Relaxed structures: In0.1875Al0.8125As0.4375Sb0.5625/GaAs0.1875Sb0.8125 on InAs(001)

Each layer is strained to the substrate's lattice, and an alloy is one quasirandom cell.

A superlattice of the two layers (Al20As16Ga24In4Sb32), relaxed in r2SCAN:
96
Lattice="8.6069 0 0 0 8.6069 0 0 0 35.7051" pbc="T T T"
Al 0.115 0.125 0.745
In 0.042 4.165 0.664
Al 4.269 4.298 0.807
Al 4.179 0.013 0.853
Sb 6.476 0.052 2.207
As 2.123 0.052 2.269
Sb 2.188 4.278 2.431
Sb 6.426 4.26 2.358
Al 2.062 6.622 3.729
Al 2.164 2.005 3.841
Al 6.569 6.52 3.75
Al 6.443 2.084 3.898
As 0.006 6.619 5.131
As 0.011 2.001 5.159
As 4.296 2.064 5.239
Sb 4.322 6.505 5.203
In 8.601 4.317 6.485
Al 8.599 0.001 6.649
Al 4.323 4.179 6.562
Al 4.326 0.083 6.747
As 2.141 8.562 7.989
As 6.481 0.038 8.078
Sb 2.221 4.362 8.117
Sb 6.403 4.267 8.209
Al 2.18 6.614 9.505
Al 6.431 6.622 9.534
In 2.087 2.027 9.633
Al 6.544 1.982 9.647
Sb 0.015 6.595 11.035
As 8.525 1.986 11.118
Sb 4.289 6.548 11.138
Sb 4.388 2.089 11.231
In 8.569 4.213 12.526
Al 4.322 4.338 12.647
Al 0.075 0.088 12.683
Al 4.194 8.601 12.833
As 2.092 0.041 14.189
Sb 6.484 0.013 14.212
Sb 2.187 4.289 14.198
Sb 6.403 4.297 14.29
Al 2.04 6.569 15.594
Al 2.144 2.062 15.683
Al 6.443 2.113 15.816
Al 6.579 6.495 15.764
As 0.032 2.13 17.06
As 4.254 2.098 17.085
As 0.058 6.49 17.095
Sb 4.26 6.497 17.114
Ga 0.027 4.293 18.385
Ga 0.092 0.023 18.47
Ga 4.273 4.181 18.469
Ga 4.191 0.114 18.595
As 2.102 0.048 19.97
Sb 6.485 0.04 19.957
Sb 2.118 4.269 19.969
Sb 6.483 4.262 19.954
Ga 2.134 6.557 21.333
Ga 6.457 6.474 21.429
Ga 2.037 2.062 21.462
Ga 6.588 2.126 21.555
Sb 4.282 2.119 22.921
Sb 0.026 6.474 22.92
Sb 4.265 6.491 22.909
As 0.039 2.111 22.971
Ga 0.021 4.205 24.337
Ga 0.085 0.072 24.435
Ga 4.289 4.303 24.395
Ga 4.198 0.004 24.498
As 2.131 0.014 25.904
Sb 6.458 0.011 25.903
Sb 2.139 4.29 25.9
Sb 6.471 4.287 25.905
Ga 2.144 2.058 27.347
Ga 2.132 6.548 27.33
Ga 6.471 6.474 27.431
Ga 6.449 2.128 27.453
Sb 0.027 2.116 28.935
Sb 4.264 2.123 28.926
Sb 0.031 6.489 28.934
Sb 4.271 6.477 28.92
Ga 0.013 4.303 30.413
Ga 4.288 4.29 30.434
Ga 4.202 0.007 30.503
Ga 0.097 8.604 30.522
As 2.157 0.006 31.942
Sb 6.446 0.003 31.943
Sb 2.136 4.292 31.955
Sb 6.47 4.288 31.974
Ga 2.099 2.047 33.406
Ga 2.162 6.553 33.355
Ga 6.534 2.11 33.523
Ga 6.439 6.48 33.475
As 0.055 2.013 34.845
Sb 0.04 6.557 34.912
Sb 4.271 2.132 34.968
Sb 4.257 6.479 34.983
